Relaxed structures: Ag3Cd2BiO6

Films of Ag3Cd2BiO6 with (010) faces were cut to different thicknesses. Each has the bulk's composition, and bare surfaces. Indices refer to the conventional cell of the ordered crystal (C2/m). The in-plane lattice was held at the bulk's, and all atoms relaxed.

Ag3Cd2BiO6 (C2/m), relaxed in WC (SIESTA):
{"group": "C2/m", "cell": {"a": 5.867, "b": 10.22, "c": 6.699, "beta": 108.12}, "sites": [["Ag", "2a", 0, 0, 0], ["Ag", "4g", 0, 0.3494, 0], ["Bi", "2d", 0, 0.5, 0.5], ["Cd", "4h", 0, 0.1669, 0.5], ["O", "4i", 0.1189, 0, 0.3233], ["O", "8j", 0.0953, 0.3416, 0.3229]]}

The (010) surface of Ag3Cd2BiO6 (C2/m), 5.1 Å film, relaxed in r2SCAN (our DFT code):
12
Lattice="6.6866 0.0023 0 -1.7844 5.5547 0 0 0 16.3819" pbc="T T F"
Cd 2.451 2.778 6.61
O 1.994 0.68 6.653
O 2.908 4.877 6.653
Ag 0 0 6.769
Bi 3.343 0.001 8.191
O 3.925 2.031 8.191
Ag -0.892 2.777 8.191
O 0.977 3.526 8.191
Ag 0 0 9.613
O 1.994 0.68 9.729
O 2.908 4.877 9.729
Cd 2.451 2.778 9.772

The (010) surface of Ag3Cd2BiO6 (C2/m), 5.1 Å film, relaxed in PBEsol (our DFT code):
12
Lattice="6.6379 0.0002 0 -1.7732 5.5432 0 0 0 16.3819" pbc="T T F"
O 1.966 0.683 6.634
Cd 2.432 2.772 6.61
O 2.899 4.86 6.634
Ag 0 0 6.781
Bi 3.319 0 8.191
O 3.899 2.04 8.191
Ag -0.887 2.772 8.191
O 0.965 3.503 8.191
Ag 0 0 9.601
O 1.966 0.683 9.748
O 2.899 4.86 9.748
Cd 2.432 2.772 9.772

The (010) surface of Ag3Cd2BiO6 (C2/m), 5.1 Å film, relaxed in WC (SIESTA):
12
Lattice="6.7001 -0.0221 0 -1.8083 5.5823 0 0 0 16.3819" pbc="T T F"
O 1.976 0.672 6.582
Cd 2.446 2.78 6.591
O 2.916 4.888 6.582
Ag 0 0 6.776
Bi 3.35 -0.011 8.191
O 3.908 2.082 8.191
Ag -0.904 2.791 8.191
O 0.983 3.478 8.191
Ag 0 0 9.606
O 1.976 0.672 9.8
Cd 2.446 2.78 9.791
O 2.916 4.888 9.8

The (010) surface of Ag3Cd2BiO6 (C2/m), 10.1 Å film, relaxed in r2SCAN (our DFT code):
24
Lattice="6.6866 0.0023 0 -1.7844 5.5547 0 0 0 21.4476" pbc="T T F"
O 1.981 0.677 6.64
O 2.921 4.88 6.64
Cd 2.451 2.778 6.654
Ag 0 0 6.857
Bi 3.343 0.001 8.13
O 3.89 2.046 8.227
O 1.012 3.511 8.227
Ag -0.892 2.777 8.363
O 2.013 0.523 9.732
O 2.889 5.034 9.732
Ag 0 0 9.786
Cd 2.451 2.778 9.927
Cd 3.343 0.001 11.521
O 3.782 2.256 11.716
Ag -0.892 2.777 11.662
O 1.12 3.301 11.716
Ag 0 0 13.085
O 1.904 0.734 13.22
O 2.998 4.823 13.22
Bi 2.451 2.778 13.318
Ag -0.892 2.777 14.591
Cd 3.343 0.001 14.794
O 3.814 2.103 14.808
O 1.089 3.454 14.808

The (010) surface of Ag3Cd2BiO6 (C2/m), 10.1 Å film, relaxed in PBEsol (our DFT code):
24
Lattice="6.6379 0.0002 0 -1.7732 5.5432 0 0 0 21.4476" pbc="T T F"
O 1.95 0.681 6.627
O 2.914 4.862 6.627
Cd 2.432 2.772 6.664
Ag 0 0 6.891
Bi 3.319 0 8.133
O 3.866 2.056 8.237
O 0.998 3.487 8.237
Ag -0.887 2.772 8.382
O 1.984 0.529 9.747
O 2.881 5.015 9.747
Ag 0 0 9.794
Cd 2.432 2.772 9.93
Cd 3.319 0 11.517
O 3.767 2.243 11.701
Ag -0.887 2.772 11.653
O 1.097 3.3 11.701
Ag 0 0 13.066
O 1.885 0.716 13.211
O 2.98 4.828 13.211
Bi 2.432 2.772 13.315
Ag -0.887 2.772 14.556
Cd 3.319 0 14.783
O 3.801 2.09 14.821
O 1.064 3.453 14.821

The (010) surface of Ag3Cd2BiO6 (C2/m), 10.1 Å film, relaxed in WC (SIESTA):
24
Lattice="6.7001 -0.0221 0 -1.8083 5.5823 0 0 0 21.4476" pbc="T T F"
O 1.957 0.673 6.558
Cd 2.446 2.78 6.629
O 2.935 4.887 6.558
Ag 0 0 6.912
Bi 3.35 -0.011 8.108
O 3.882 2.096 8.224
O 1.01 3.464 8.224
Ag -0.904 2.791 8.408
Ag 0 0 9.834
O 1.993 0.527 9.763
O 2.898 5.034 9.763
Cd 2.446 2.78 9.924
Cd 3.35 -0.011 11.524
Ag -0.904 2.791 11.613
O 3.803 2.243 11.684
O 1.089 3.318 11.684
Ag 0 0 13.04
O 1.914 0.673 13.224
O 2.977 4.887 13.224
Bi 2.446 2.78 13.34
Ag -0.904 2.791 14.535
Cd 3.35 -0.011 14.819
O 3.839 2.096 14.89
O 1.052 3.464 14.89

The (010) surface of Ag3Cd2BiO6 (C2/m), 15.2 Å film, relaxed in r2SCAN (our DFT code):
36
Lattice="6.6866 0.0023 0 -1.7844 5.5547 0 0 0 26.5134" pbc="T T F"
O 1.98 0.677 6.643
Cd 2.451 2.778 6.644
O 2.922 4.88 6.643
Ag 0 0 6.858
Bi 3.343 0.001 8.135
O 3.892 2.045 8.217
O 1.01 3.512 8.217
Ag -0.892 2.777 8.351
O 2.015 0.523 9.74
O 2.887 5.034 9.74
Ag 0 0 9.783
Cd 2.451 2.778 9.899
Cd 3.343 0.001 11.548
O 3.79 2.264 11.692
Ag -0.892 2.777 11.722
O 1.112 3.293 11.692
Ag 0 0 13.257
O 1.946 0.716 13.257
Bi 2.451 2.778 13.257
O 2.956 4.841 13.257
O 3.79 2.264 14.822
Ag -0.892 2.777 14.792
O 1.112 3.293 14.822
Cd 3.343 0.001 14.966
Cd 2.451 2.778 16.614
Ag 0 0 16.731
O 2.015 0.523 16.774
O 2.887 5.034 16.774
Ag -0.892 2.777 18.163
O 3.892 2.045 18.296
O 1.01 3.512 18.296
Bi 3.343 0.001 18.379
Ag 0 0 19.656
O 1.98 0.677 19.871
Cd 2.451 2.778 19.87
O 2.922 4.88 19.871

The (010) surface of Ag3Cd2BiO6 (C2/m), 15.2 Å film, relaxed in PBEsol (our DFT code):
36
Lattice="6.6379 0.0002 0 -1.7732 5.5432 0 0 0 26.5134" pbc="T T F"
O 1.951 0.681 6.631
O 2.913 4.862 6.631
Cd 2.432 2.772 6.656
Ag 0 0 6.889
Bi 3.319 0 8.141
O 3.867 2.055 8.229
O 0.997 3.488 8.229
Ag -0.887 2.772 8.365
Ag 0 0 9.789
O 1.987 0.528 9.759
O 2.877 5.015 9.759
Cd 2.432 2.772 9.906
Cd 3.319 0 11.55
O 3.775 2.249 11.682
Ag -0.887 2.772 11.731
O 1.089 3.295 11.682
Ag 0 0 13.257
O 1.927 0.695 13.257
Bi 2.432 2.772 13.257
O 2.938 4.848 13.257
O 3.775 2.249 14.831
Ag -0.887 2.772 14.782
O 1.089 3.295 14.831
Cd 3.319 0 14.963
Cd 2.432 2.772 16.607
Ag 0 0 16.724
O 1.987 0.528 16.755
O 2.877 5.015 16.755
Ag -0.887 2.772 18.148
O 3.867 2.055 18.284
O 0.997 3.488 18.284
Bi 3.319 0 18.373
Ag 0 0 19.625
O 1.951 0.681 19.882
Cd 2.432 2.772 19.857
O 2.913 4.862 19.882

The (010) surface of Ag3Cd2BiO6 (C2/m), 15.2 Å film, relaxed in WC (SIESTA):
36
Lattice="6.7001 -0.0221 0 -1.8083 5.5823 0 0 0 26.5134" pbc="T T F"
O 1.956 0.672 6.545
O 2.935 4.888 6.545
Cd 2.446 2.78 6.602
Ag 0 0 6.897
Bi 3.35 -0.011 8.098
O 3.883 2.095 8.196
O 1.009 3.466 8.196
Ag -0.904 2.791 8.382
Ag 0 0 9.817
O 1.997 0.526 9.76
O 2.895 5.034 9.76
Cd 2.446 2.78 9.878
Cd 3.35 -0.011 11.537
O 3.809 2.245 11.644
O 1.083 3.315 11.644
Ag -0.904 2.791 11.699
Ag 0 0 13.257
O 1.953 0.653 13.257
Bi 2.446 2.78 13.257
O 2.939 4.907 13.257
Ag -0.904 2.791 14.815
O 3.809 2.245 14.869
O 1.083 3.315 14.869
Cd 3.35 -0.011 14.977
Cd 2.446 2.78 16.635
Ag 0 0 16.696
O 1.997 0.526 16.753
O 2.895 5.034 16.753
Ag -0.904 2.791 18.132
O 3.883 2.095 18.317
O 1.009 3.466 18.317
Bi 3.35 -0.011 18.416
Ag 0 0 19.617
Cd 2.446 2.78 19.911
O 1.956 0.672 19.968
O 2.935 4.888 19.968
